Relaxed point defects in AgCuHgSnSe4 (I-4)

Each is one defect in a periodic cell, named by the atoms that it adds and removes. Nearby atoms may have rearranged, and its site needn't be the most stable one. Unless it was free, the lattice is the bulk crystal's, which may come from another functional.

In in place of one Sn atom (Ag6Cu6Hg6InSe24Sn5, charge +1), loosely relaxed in r2SCAN:
48
Lattice="2.9283 -8.7849 -6.1502 2.9283 8.7849 -6.1502 8.7849 -2.9283 6.1502" pbc="T T T"
Sn 8.753 -0.014 -9.211
Cu 5.501 -2.556 -8.853
Se 4.386 1.587 -7.957
Se 4.513 -4.367 -7.767
Se 7.296 -1.575 -7.729
Hg 5.715 -0.004 -6.276
Ag 3 -2.892 -6.2
Ag 8.784 -3.005 -6.129
Hg 5.867 -5.936 -6.012
Se 6.762 2.118 -4.87
Se 4.907 3.748 -4.854
Se 10.167 -1.421 -4.568
Se 4.244 -7.336 -4.469
Se 7.436 -4.448 -4.477
Se 13.267 -4.409 -4.506
Se 4.311 -1.363 -4.502
Cu 2.941 -5.802 -3.139
Sn 11.659 -2.937 -3.122
Sn 5.928 -2.849 -3.131
Cu 2.91 -0.002 -3.072
Cu 8.774 -5.87 -3.045
Cu 9.189 -0.359 -2.73
In 5.847 2.935 -2.477
Se 4.411 -4.428 -1.803
Se 10.225 -10.323 -1.673
Se 7.358 -7.262 -1.658
Se 10.191 -4.485 -1.662
Se 1.491 -1.379 -1.672
Se 7.365 -1.311 -1.612
Se 10.149 1.47 -1.64
Se 7.515 4.581 -1.567
Se 4.257 1.243 -1.505
Ag 5.902 -5.79 -0.11
Hg 2.993 -2.893 -0.12
Ag 11.603 -0.048 -0.124
Hg 8.848 -8.748 -0.01
Hg 8.812 -2.917 0.029
Ag 5.79 -0.095 0.147
Hg 8.693 2.932 0.132
Se 10.372 -7.315 1.613
Se 7.237 -4.377 1.63
Se 4.402 -1.624 1.74
Se 10.366 -1.487 1.674
Se 7.193 1.46 1.702
Cu 5.954 -2.925 3.047
Sn 8.79 -5.871 3.05
Sn 8.812 0.012 3.096
Ag 8.782 -2.927 6.107

In in place of one Sn atom (Ag16Cu16Hg16InSe64Sn15, charge -1), relaxed in r2SCAN:
128
Lattice="11.7131 11.7131 0 -11.7131 11.7131 0 0 11.7131 12.3004" pbc="T T T"
Hg -2.942 8.762 0.001
Ag -11.694 11.694 0
Ag -5.834 11.695 0.006
Ag 0.017 11.68 0.006
Ag 5.861 11.687 0.008
Hg -8.795 14.596 0
Hg 8.765 14.617 0
Ag -5.832 17.529 0.003
Ag 0.007 17.539 0.008
Ag 5.862 17.53 0.006
Hg 2.911 20.456 0.002
Se -1.403 16.061 1.64
Se -1.392 21.931 1.647
Se -1.388 4.354 1.662
Se -4.507 7.375 1.67
Se 1.354 7.37 1.668
Se -7.244 10.218 1.65
Se -1.385 10.207 1.665
Se 4.459 10.208 1.655
Se -10.358 13.234 1.679
Se -4.495 13.246 1.678
Se 1.366 13.241 1.663
Se 7.212 13.23 1.678
Se -7.245 16.07 1.656
Se 4.452 16.058 1.651
Se -4.5 19.089 1.675
Se 1.354 19.092 1.684
Cu 0.015 2.963 3.094
Sn -2.926 5.88 3.075
Sn 2.928 5.871 3.08
Cu -5.858 8.813 3.075
Cu 0.007 8.802 3.078
Cu 5.853 8.81 3.073
Sn -8.785 11.723 3.078
Sn -2.931 11.728 3.075
Sn 2.928 11.736 3.07
Sn 8.796 11.735 3.084
Cu -5.847 14.672 3.078
Cu -0.009 14.665 3.059
Cu 5.838 14.667 3.065
Sn -2.923 17.579 3.07
Sn 2.936 17.586 3.078
Cu -0.008 20.529 3.072
Se -1.386 7.413 4.478
Se -4.42 10.159 4.497
Se 1.437 10.165 4.491
Se -7.252 13.277 4.472
Se -1.4 13.275 4.478
Se 4.454 13.276 4.486
Se -10.284 16.039 4.511
Se -4.418 16.021 4.5
Se 1.429 16.018 4.485
Se 7.281 16.018 4.476
Se -7.253 19.13 4.483
Se -1.401 19.13 4.479
Se 4.454 19.139 4.488
Se -4.425 21.879 4.49
Se 1.411 21.885 4.488
Se -1.386 24.983 4.492
Ag -8.77 14.619 6.139
Ag -2.909 14.608 6.148
Ag 2.931 14.618 6.145
Hg 5.853 17.537 6.149
Ag -8.782 20.461 6.147
Ag -2.907 20.477 6.145
Ag 2.916 20.48 6.14
Ag 8.808 20.462 6.144
Hg 5.829 23.393 6.149
Ag -2.919 26.325 6.14
Hg -0.028 11.675 6.15
Hg -5.874 17.525 6.163
Hg -0.007 17.538 6.151
Hg -5.878 23.393 6.161
Hg 0.068 23.457 6.206
Hg -0.093 29.193 6.197
Se -1.576 10.302 7.83
Se -4.321 13.146 7.8
Se 1.535 13.141 7.803
Se -7.437 16.162 7.834
Se -1.573 16.16 7.824
Se 4.279 16.159 7.819
Se -10.186 18.993 7.792
Se -4.32 19.008 7.802
Se 1.538 18.997 7.811
Se 7.403 18.998 7.807
Se -7.437 22.007 7.827
Se -1.564 22.021 7.804
Se 4.274 22.012 7.824
Se -4.319 24.854 7.806
Se 1.595 24.863 7.81
Se -1.626 27.861 7.826
Sn 0.01 8.799 9.226
Cu -2.939 11.74 9.222
Cu 2.931 11.739 9.226
Sn -5.86 14.652 9.232
Sn 0.002 14.658 9.227
Sn 5.864 14.667 9.227
Cu -8.785 17.609 9.224
Cu -2.936 17.601 9.219
Cu 2.937 17.598 9.231
Cu 8.79 17.585 9.234
Sn -5.852 20.519 9.237
Sn -0.007 20.518 9.222
Sn 5.859 20.514 9.215
Cu -2.921 23.449 9.216
Cu 2.94 23.458 9.234
In 0.005 26.372 9.224
Se -1.497 13.092 10.642
Se -4.33 16.207 10.628
Se 1.53 16.203 10.634
Se -7.343 18.948 10.645
Se -1.497 18.945 10.642
Se 4.376 18.944 10.644
Se -10.184 22.065 10.636
Se -4.325 22.07 10.63
Se 1.531 22.063 10.624
Se 7.377 22.064 10.63
Se -7.345 24.804 10.639
Se -1.482 24.751 10.636
Se -4.317 27.906 10.647
Se 1.521 27.975 10.626
Se -1.493 30.66 10.639
Se 4.361 24.815 10.665
Hg 2.843 26.399 12.243
Ag 0.003 17.535 12.299
Hg 2.903 20.459 12.286
Hg -2.885 26.235 12.257
Hg -2.941 32.177 12.29

In in place of one Sn atom (Ag16Cu16Hg16InSe64Sn15, atomic moments summing to 0.8 μB), relaxed in r2SCAN:
128
Lattice="11.7131 11.7131 0 -11.7131 11.7131 0 0 11.7131 12.3004" pbc="T T T"
Ag -5.835 11.695 0.004
Ag 0.024 11.681 0.006
Ag 5.858 11.703 0.007
Ag -5.832 17.534 0.002
Ag 5.854 17.545 0.004
Ag 0.002 17.552 0.005
Se -7.244 10.214 1.643
Se -1.393 16.061 1.64
Se -1.385 21.93 1.646
Se -1.387 4.357 1.654
Se -4.506 7.376 1.666
Se 1.358 7.372 1.667
Se -1.38 10.204 1.659
Se 4.472 10.21 1.655
Se -10.356 13.235 1.676
Se -4.491 13.239 1.673
Se 1.366 13.237 1.666
Se 7.217 13.233 1.678
Se -7.241 16.069 1.653
Se 4.461 16.06 1.651
Se -4.497 19.088 1.675
Se 1.355 19.09 1.681
Cu 0.002 2.961 3.085
Sn -2.927 5.878 3.073
Sn 2.928 5.867 3.079
Cu -5.869 8.812 3.067
Cu 0.009 8.808 3.076
Cu 5.861 8.811 3.076
Sn -8.784 11.72 3.076
Sn -2.931 11.719 3.072
Sn 2.932 11.731 3.071
Cu -5.849 14.668 3.072
Cu -0.007 14.667 3.063
Cu 5.841 14.67 3.066
Sn -2.921 17.574 3.07
Sn 2.934 17.58 3.078
Cu -0.005 20.528 3.071
Sn -2.915 23.444 3.082
Se -1.396 7.42 4.475
Se -4.43 10.154 4.492
Se 1.435 10.166 4.491
Se -7.255 13.275 4.472
Se -1.405 13.273 4.478
Se 4.456 13.276 4.487
Se -10.296 16.041 4.502
Se -4.423 16.018 4.495
Se 1.428 16.014 4.49
Se 7.277 16.021 4.478
Se -7.258 19.133 4.481
Se -1.403 19.13 4.48
Se 4.449 19.139 4.488
Se -4.422 21.879 4.492
Se 1.413 21.88 4.487
Se -1.39 24.983 4.495
Hg -0.021 11.682 6.149
Ag -8.779 14.633 6.126
Ag -2.916 14.616 6.146
Ag 2.938 14.623 6.147
Hg 5.851 17.546 6.149
Ag -8.781 20.47 6.147
Ag -2.908 20.481 6.147
Ag 2.919 20.489 6.143
Ag 8.797 20.472 6.144
Hg 5.83 23.394 6.147
Ag -2.922 26.338 6.131
Hg -5.873 17.531 6.155
Hg -0.007 17.542 6.152
Hg -5.861 23.401 6.16
Hg 0.07 23.449 6.202
Hg -0.096 29.209 6.191
Se -1.574 10.3 7.824
Se -4.319 13.144 7.798
Se 1.544 13.14 7.802
Se -7.437 16.163 7.827
Se -1.572 16.157 7.823
Se 4.291 16.153 7.821
Se -10.182 18.994 7.787
Se -4.314 19.004 7.798
Se 1.549 18.992 7.809
Se 7.404 19 7.806
Se -7.428 22.01 7.82
Se -1.557 22.016 7.808
Se 4.28 22.01 7.826
Se -4.299 24.85 7.806
Se 1.602 24.861 7.803
Se -1.623 27.86 7.823
Sn 0.008 8.794 9.223
Cu -2.942 11.739 9.218
Cu 2.937 11.736 9.224
Sn 0.003 14.652 9.226
Cu -8.796 17.603 9.219
Cu -2.938 17.598 9.219
Cu 2.945 17.591 9.23
Cu 8.786 17.588 9.227
Sn -5.852 20.51 9.231
Sn 0 20.508 9.224
Sn 5.86 20.511 9.218
Cu -2.911 23.445 9.224
Cu 2.936 23.46 9.233
Sn -5.837 26.37 9.229
In 0.01 26.363 9.226
Sn 5.847 26.362 9.229
Se -1.501 13.09 10.639
Se -4.34 16.207 10.63
Se 1.529 16.202 10.632
Se -7.352 18.945 10.636
Se -1.498 18.941 10.642
Se 4.374 18.942 10.646
Se -10.187 22.064 10.633
Se -4.331 22.063 10.63
Se 1.533 22.059 10.628
Se 7.372 22.068 10.634
Se -1.479 24.748 10.64
Se -7.344 24.801 10.639
Se -4.316 27.906 10.648
Se 1.519 27.972 10.634
Se -1.501 30.662 10.639
Se 4.351 24.814 10.664
Ag 0.009 17.542 12.299
Hg -2.939 20.478 12.298
Hg 2.916 20.463 12.293
Ag -11.696 23.413 12.297
Hg -2.878 26.24 12.26
Hg -8.79 26.314 12.299
Hg 8.766 26.333 12.297
Hg 2.848 26.397 12.255
Hg -2.943 32.185 12.293
Hg 2.912 32.169 12.297

One interstitial H atom (Ag6Cu6HHg6Se24Sn6, charge +1), loosely relaxed in r2SCAN:
49
Lattice="2.9283 -8.7849 -6.1502 2.9283 8.7849 -6.1502 8.7849 -2.9283 6.1502" pbc="T T T"
Cu 5.862 -2.951 -9.236
Sn 8.891 -0.12 -9.125
Cu 5.508 3.288 -8.907
Se 4.385 -4.257 -7.833
Se 7.25 -1.587 -7.802
Se 4.451 1.502 -7.798
Hg 6.028 -5.624 -6.313
Ag 8.762 -2.954 -6.137
Hg 5.91 -0.005 -6.097
Hg 11.703 -0.046 -6.128
Ag 8.816 2.895 -6.138
Hg 5.792 5.864 -6.137
Se 4.55 -7.512 -4.737
Se 13.254 -4.452 -4.478
Se 4.286 -1.404 -4.501
Se 10.132 -1.426 -4.495
Se 7.428 1.435 -4.478
Se 4.286 4.41 -4.501
Se 7.407 -4.437 -4.439
H 3.801 -6.663 -3.705
Cu 8.803 -5.88 -3.08
Sn 5.826 -2.9 -3.073
Sn 11.693 -2.93 -3.094
Cu 2.935 0.036 -3.083
Cu 8.783 0.005 -3.069
Sn 5.873 2.945 -3.077
Sn 11.669 2.967 -3.067
Cu 8.795 5.832 -3.086
Se 10.176 -10.324 -1.689
Se 7.39 -7.234 -1.654
Se 10.185 -4.479 -1.681
Se 1.524 -1.362 -1.682
Se 7.364 -1.373 -1.67
Se 4.365 1.375 -1.671
Se 10.195 1.379 -1.664
Se 7.37 4.497 -1.654
Se 4.367 -4.483 -1.621
Ag 11.577 5.767 -0.086
Ag 11.702 -5.81 -0.007
Hg 8.802 -2.909 -0.011
Ag 5.861 -0.011 -0.009
Ag 11.713 -0.008 -0.037
Hg 8.772 2.93 -0.002
Se 10.282 -7.296 1.624
Se 7.228 -4.331 1.632
Se 4.509 -1.552 1.64
Se 10.345 -1.497 1.647
Se 7.225 1.497 1.639
Sn 8.778 -0.004 3.051

One interstitial H atom (Ag6Cu6HHg6Se24Sn6, charge -1), loosely relaxed in r2SCAN:
49
Lattice="2.9283 -8.7849 -6.1502 2.9283 8.7849 -6.1502 8.7849 -2.9283 6.1502" pbc="T T T"
Sn 8.75 -0.041 -9.208
Cu 5.85 2.913 -9.226
Cu 5.718 -2.814 -9.138
Se 4.503 -4.347 -7.752
Se 7.257 -1.598 -7.783
Se 4.465 1.519 -7.783
Hg 5.961 -6.052 -6.195
Ag 8.808 -3.028 -6.166
Ag 2.949 -2.967 -6.14
Hg 11.69 -0.054 -6.148
Hg 6 0.058 -6.073
Ag 8.753 2.832 -6.108
H 3.032 5.901 -5.902
Se 3.79 5.008 -4.997
Se 4.288 -7.318 -4.491
Se 7.385 -4.481 -4.491
Se 4.341 -1.457 -4.512
Se 10.091 -1.429 -4.489
Se 13.146 -4.338 -4.439
Se 7.438 1.398 -4.374
Sn 5.63 3.044 -3.268
Cu 8.773 -5.851 -3.056
Sn 5.865 -2.957 -3.07
Cu 3.037 0.024 -3.091
Sn 11.69 2.901 -3.076
Sn 11.63 -2.868 -3.03
Cu 8.742 -0.072 -3.03
Cu 8.776 5.761 -3.023
Se 1.508 -1.323 -1.782
Se 10.205 -10.365 -1.675
Se 7.357 -7.265 -1.669
Se 4.356 -4.531 -1.652
Se 10.129 1.365 -1.703
Se 7.348 4.396 -1.667
Se 10.196 -4.503 -1.623
Se 7.38 -1.444 -1.608
Se 4.472 1.239 -1.611
Hg 3.04 -2.82 -0.111
Ag 11.669 -0.068 -0.082
Hg 8.733 2.956 0.001
Ag 11.707 5.796 -0.019
Hg 8.829 -2.954 0.088
Ag 5.944 -0.07 0.117
Se 7.212 -4.386 1.648
Se 10.314 -7.393 1.653
Se 4.485 -1.565 1.731
Se 10.391 -1.483 1.69
Se 7.273 1.497 1.725
Sn 8.827 0 3.128

One interstitial Zn atom (Ag6Cu6Hg6Se24Sn6Zn), relaxed in r2SCAN:
49
Lattice="2.9283 -8.7849 -6.1502 2.9283 8.7849 -6.1502 8.7849 -2.9283 6.1502" pbc="T T T"
Cu 5.834 -2.924 -9.175
Se 4.455 -4.521 -7.895
Se 4.515 1.701 -7.878
Se 7.238 -1.495 -7.808
Ag 3.088 -2.967 -6.245
Ag 8.76 -2.833 -6.154
Hg 5.775 0.068 -6.173
Ag 8.768 2.868 -6.144
Ag 3.003 8.654 -6.016
Hg 6.04 -5.965 -5.94
Se 4.287 -7.286 -4.46
Se 7.528 -4.405 -4.472
Se 4.319 -1.405 -4.504
Se 10.093 -1.286 -4.513
Se 7.33 1.456 -4.464
Se 4.252 4.499 -4.53
Se 13.046 -4.473 -4.398
Cu 2.976 -5.707 -3.138
Sn 5.894 -2.914 -3.128
Sn 11.68 -2.683 -3.079
Cu 8.744 0.089 -3.055
Sn 5.755 2.975 -3.095
Sn 5.882 -8.757 -3.031
Zn 11.642 -6.024 -2.959
Cu 8.817 -5.779 -3.003
Cu 2.959 -0.19 -2.958
Se 7.238 4.619 -1.785
Se 4.409 -4.469 -1.66
Se 4.264 1.394 -1.685
Se 10.212 1.407 -1.665
Se 7.413 -7.195 -1.642
Se 10.254 -4.353 -1.644
Se 1.533 -1.45 -1.565
Se 7.41 -1.377 -1.645
Se 10.125 -10.607 -1.409
Hg 8.548 2.937 -0.287
Hg 8.873 -8.798 -0.051
Ag 5.793 -0.013 -0.112
Ag 11.714 0.029 -0.032
Hg 3.058 -2.974 0.071
Hg 8.704 -2.764 0.192
Se 10.736 -1.821 1.495
Se 10.359 -7.282 1.599
Se 7.151 1.698 1.576
Se 7.191 -4.38 1.664
Se 4.545 -1.435 1.683
Sn 8.723 -0.456 2.85
Sn 8.81 -5.832 3.072
Cu 5.895 -2.899 3.064

One interstitial Zn atom (Ag6Cu6Hg6Se24Sn6Zn, charge +1, atomic moments summing to 0.7 μB), relaxed in r2SCAN:
49
Lattice="2.9283 -8.7849 -6.1502 2.9283 8.7849 -6.1502 8.7849 -2.9283 6.1502" pbc="T T T"
Cu 5.822 -2.904 -9.22
Se 4.483 -4.447 -7.829
Se 7.233 -1.513 -7.829
Se 4.517 1.679 -7.832
Ag 2.994 -2.926 -6.23
Ag 8.73 -2.842 -6.165
Hg 5.823 0.037 -6.155
Ag 8.764 2.841 -6.173
Ag 2.956 2.942 -6.146
Ag 3.006 8.697 -6.084
Hg 6.094 -6.041 -5.912
Se 4.283 -7.297 -4.464
Se 7.514 -4.402 -4.466
Se 4.339 -1.444 -4.517
Se 10.088 -1.296 -4.546
Se 7.341 1.458 -4.466
Se 4.267 4.506 -4.526
Se 13.059 -4.431 -4.439
Cu 8.86 -5.822 -3.058
Cu 2.971 -5.744 -3.116
Sn 5.881 -2.934 -3.084
Sn 11.684 -2.653 -3.083
Cu 2.943 -0.154 -3.076
Cu 8.769 0.093 -3.081
Sn 5.773 2.98 -3.098
Cu 8.788 5.84 -3.079
Sn 5.88 -8.775 -3.042
Zn 11.69 -5.928 -2.942
Se 7.415 -7.193 -1.68
Se 10.233 -4.318 -1.665
Se 7.405 -1.352 -1.677
Se 4.262 1.388 -1.722
Se 10.253 1.364 -1.677
Se 7.254 4.574 -1.716
Se 4.389 -4.478 -1.65
Se 1.543 -1.422 -1.614
Se 10.107 -10.553 -1.478
Hg 8.634 2.889 -0.281
Ag 5.763 -0.024 -0.119
Hg 8.835 -8.75 -0.037
Hg 3.03 -2.935 0.046
Hg 8.56 -2.761 0.204
Se 10.537 -1.701 1.545
Se 10.372 -7.312 1.609
Se 7.164 -4.426 1.673
Se 4.543 -1.454 1.679
Se 7.303 1.534 1.653
Sn 8.826 -5.846 3.069
Sn 8.8 -0.353 3.065

One interstitial Zn atom (Ag16Cu16Hg16Se64Sn16Zn, charge +2), relaxed in r2SCAN:
129
Lattice="11.7131 11.7131 0 -11.7131 11.7131 0 0 11.7131 12.3004" pbc="T T T"
Hg -2.935 8.748 0.029
Ag 0.015 11.687 0.035
Hg 2.92 14.618 0.032
Ag -5.821 17.561 0.027
Ag 5.867 17.558 0.017
Ag -0.004 23.42 0.045
Ag -5.754 11.699 0.095
Ag 5.786 11.697 0.095
Se -1.444 4.372 1.64
Se 1.236 7.449 1.638
Se -7.248 10.23 1.644
Se -1.295 16.024 1.608
Se -4.525 7.4 1.683
Se 4.464 10.131 1.69
Se -1.446 10.278 1.674
Se 1.398 13.197 1.694
Se -10.378 13.301 1.722
Se -4.516 13.35 1.718
Se 7.191 13.258 1.669
Se -7.433 16.143 1.678
Se 4.476 16.083 1.663
Se -4.276 19.086 1.678
Se 1.391 19.108 1.659
Se -1.381 21.909 1.704
Zn -5.857 17.614 2.922
Sn 2.63 5.883 3.109
Cu -5.877 8.829 3.084
Cu -0.082 8.864 3.082
Sn 2.963 11.699 3.106
Sn 8.722 11.721 3.069
Sn -8.738 11.778 3.065
Sn -2.967 11.792 3.105
Cu 0.064 14.652 3.068
Cu 5.839 14.68 3.091
Cu 11.588 14.694 3.101
Cu -5.902 14.778 3.085
Sn -2.626 17.62 3.094
Sn 2.951 17.604 3.082
Sn 8.75 17.602 3.081
Cu -5.836 20.442 3.067
Cu 0.09 20.528 3.097
Se -1.451 7.461 4.486
Se -4.45 10.2 4.494
Se 1.412 10.164 4.495
Se -7.23 13.327 4.492
Se -1.389 13.317 4.484
Se 4.477 13.268 4.498
Se 1.481 16.007 4.494
Se 7.284 16.022 4.504
Se -4.397 16.226 4.476
Se -7.31 18.987 4.477
Se 4.46 19.155 4.497
Se -4.45 21.841 4.489
Se 1.469 21.944 4.481
Se -1.438 24.942 4.48
Se -10.439 16.008 4.58
Se -1.239 19.171 4.571
Hg 5.85 17.545 6.147
Ag -2.855 20.527 6.107
Ag 2.926 20.492 6.124
Ag -2.902 26.325 6.126
Ag 2.882 26.282 6.111
Ag 2.9 8.842 6.172
Hg -0.015 11.697 6.16
Ag -2.867 14.57 6.18
Ag 2.968 14.593 6.168
Hg 0.154 17.484 6.237
Hg 11.545 17.609 6.222
Ag 8.761 20.521 6.154
Hg -5.828 23.415 6.165
Hg -0.012 23.381 6.168
Hg 5.822 23.38 6.179
Hg -5.844 17.535 6.488
Se -1.579 10.317 7.824
Se -4.342 13.171 7.789
Se 1.541 13.153 7.815
Se -1.596 16.213 7.8
Se 4.281 16.176 7.825
Se -10.165 18.986 7.791
Se 7.393 19.021 7.807
Se -4.248 19.109 7.831
Se -7.403 22.023 7.813
Se -1.574 22.032 7.845
Se 4.249 22.024 7.836
Se -4.294 24.876 7.813
Se 1.52 24.858 7.821
Se -7.507 16.078 7.856
Se 1.594 19.041 7.853
Se -1.632 27.862 7.868
Sn 0.037 8.825 9.194
Cu 2.945 11.737 9.219
Cu -2.941 11.774 9.2
Sn -0.043 14.669 9.183
Sn 5.869 14.688 9.211
Cu -8.792 17.597 9.24
Cu -2.944 17.616 9.242
Cu 8.75 17.622 9.249
Sn -0.005 20.521 9.248
Sn 5.837 20.514 9.215
Cu -2.935 23.463 9.239
Cu 2.906 23.46 9.243
Sn -0.001 26.388 9.244
Cu 2.965 17.605 9.255
Sn -5.853 20.557 9.271
Sn 5.848 26.35 9.273
Se -1.495 13.097 10.635
Se -4.35 16.232 10.63
Se 1.495 16.216 10.602
Se -7.341 18.949 10.635
Se -10.192 22.101 10.632
Se 7.281 22.177 10.6
Se -7.248 24.736 10.62
Se -1.469 30.682 10.617
Se -1.507 18.96 10.658
Se 4.379 18.951 10.683
Se -4.313 22.09 10.665
Se 1.508 22.084 10.653
Se -1.471 24.794 10.653
Se 4.341 24.794 10.672
Se -4.335 27.935 10.66
Se 1.535 27.924 10.65
Hg 2.646 14.278 11.996
Hg 9.016 20.839 12.014
Ag -0.015 17.517 12.291
Hg -8.797 20.491 12.262
Hg 2.898 20.48 12.279
Hg -2.939 26.284 12.262
Hg 8.755 26.32 12.27
Ag 0.039 29.302 12.285

One interstitial Li atom (Ag6Cu6Hg6LiSe24Sn6, charge -1), relaxed in r2SCAN:
49
Lattice="2.9283 -8.7849 -6.1502 2.9283 8.7849 -6.1502 8.7849 -2.9283 6.1502" pbc="T T T"
Ag 5.884 -0.028 -12.231
Cu 5.805 -2.956 -9.172
Se 4.497 1.678 -7.894
Se 4.454 -4.457 -7.818
Se 7.241 -1.509 -7.813
Ag 3.027 -2.934 -6.226
Ag 8.752 -2.874 -6.162
Hg 5.769 0.062 -6.181
Hg 6.001 -5.873 -6.073
Ag 8.768 2.909 -6.137
Hg 5.923 5.778 -6.106
Se 4.325 -7.261 -4.495
Se 10.02 -7.107 -4.539
Se 7.56 -4.487 -4.487
Se 4.25 -1.337 -4.528
Se 10.118 -1.339 -4.506
Se 7.362 1.433 -4.475
Se 4.258 4.448 -4.485
Se 13.173 -4.43 -4.433
Sn 5.878 -2.923 -3.219
Sn 5.864 -8.765 -3.054
Cu 2.999 -5.741 -3.137
Sn 11.683 -2.779 -3.064
Cu 8.75 0.037 -3.053
Sn 5.794 2.928 -3.063
Li 11.677 -5.951 -3.012
Cu 8.789 -5.825 -2.962
Cu 2.939 -0.156 -2.93
Se 4.4 -4.465 -1.661
Se 7.374 -1.389 -1.656
Se 4.324 1.331 -1.654
Se 7.3 4.557 -1.742
Se 10.17 -10.461 -1.554
Se 7.376 -7.222 -1.621
Se 10.215 -4.402 -1.64
Se 1.501 -1.437 -1.564
Se 10.181 1.41 -1.648
Hg 8.621 2.962 -0.1
Hg 8.865 -8.802 -0.026
Ag 5.874 -0.018 -0.009
Ag 11.707 0.011 -0.039
Hg 8.743 -2.773 0.112
Se 10.689 -1.796 1.534
Se 10.354 -7.294 1.63
Se 7.22 -4.359 1.661
Se 4.493 -1.483 1.676
Sn 8.79 -0.264 2.818
Sn 8.788 -5.846 3.085
Cu 5.88 -2.907 3.07

One interstitial Li atom (Ag6Cu6Hg6LiSe24Sn6, atomic moments summing to 0.7 μB), relaxed in r2SCAN:
49
Lattice="2.9283 -8.7849 -6.1502 2.9283 8.7849 -6.1502 8.7849 -2.9283 6.1502" pbc="T T T"
Cu 5.826 -2.923 -9.203
Se 4.49 -4.407 -7.793
Se 7.249 -1.519 -7.821
Se 4.49 1.653 -7.84
Ag 8.753 -2.876 -6.173
Hg 5.807 0.03 -6.161
Ag 8.773 2.876 -6.155
Hg 5.894 5.826 -6.123
Ag 2.971 8.745 -6.121
Hg 6.014 -5.943 -6.037
Se 4.304 -7.28 -4.49
Se 7.505 -4.438 -4.486
Se 4.296 -1.418 -4.524
Se 10.121 -1.342 -4.529
Se 7.362 1.434 -4.479
Se 4.272 4.457 -4.493
Se 13.18 -4.406 -4.45
Sn 5.866 -8.778 -3.063
Cu 2.974 -5.78 -3.113
Sn 5.872 -2.932 -3.114
Sn 11.687 -2.758 -3.065
Cu 2.942 -0.107 -3.055
Cu 8.779 0.055 -3.083
Sn 5.807 2.941 -3.069
Cu 8.781 5.846 -3.086
Li 11.708 -5.896 -3.015
Cu 8.82 -5.843 -3.048
Se 7.384 -7.213 -1.669
Se 10.201 -4.382 -1.663
Se 7.393 -1.356 -1.673
Se 4.317 1.342 -1.684
Se 10.207 1.394 -1.663
Se 7.311 4.531 -1.698
Se 10.135 -10.465 -1.56
Se 4.372 -4.484 -1.646
Se 1.525 -1.406 -1.626
Ag 11.751 -5.851 -0.083
Hg 8.69 2.942 -0.096
Hg 8.827 -8.752 -0.023
Ag 5.842 -0.014 -0.034
Ag 11.714 0.018 -0.019
Hg 8.669 -2.817 0.11
Se 10.366 -7.321 1.633
Se 10.5 -1.648 1.59
Se 7.201 -4.39 1.662
Se 4.498 -1.49 1.667
Se 7.229 1.526 1.656
Sn 8.804 -0.212 3.049
Sn 8.805 -5.851 3.076
